Relaxed structures: Cu2Sb with Pb on 2 of 8 Sb sites

The cell and atoms relaxed within their starting symmetry. The learned potential PET-MAD chose the sites of any additives.

The crystal (Cu16Pb2Sb6), relaxed in r2SCAN:
{"group": "C2/m", "cell": {"a": 11.314, "b": 11.335, "c": 8.339, "beta": 132.71}, "sites": [["Cu", "4h", 0, 0.1298, 0.5], ["Cu", "4h", 0, 0.3723, 0.5], ["Cu", "4i", 0.0004, 0.5, 0.2442], ["Cu", "4i", 0.0021, 0, 0.26], ["Cu", "8j", 0.2408, 0.253, 0.2319], ["Cu", "8j", 0.2485, 0.3715, 0.4979], ["Pb", "4i", 0.2155, 0, 0.1811], ["Sb", "4i", 0.2268, 0.5, 0.2023], ["Sb", "8j", 0.0239, 0.2496, 0.798]]}
